Relaxed crystal structures

BC (Fm-3m), relaxed in r2SCAN:
{"group": "Fm-3m", "cell": {"a": 3.593}, "sites": [["B", "4a", 0, 0, 0], ["C", "4b", 0.5, 0.5, 0.5]]}

WC (Fm-3m), relaxed in PBEsol:
{"group": "Fm-3m", "cell": {"a": 4.345}, "sites": [["W", "4a", 0, 0, 0], ["C", "4b", 0.5, 0.5, 0.5]]}

PtC (Fm-3m), relaxed in r2SCAN:
{"group": "Fm-3m", "cell": {"a": 4.448}, "sites": [["Pt", "4a", 0, 0, 0], ["C", "4b", 0.5, 0.5, 0.5]]}
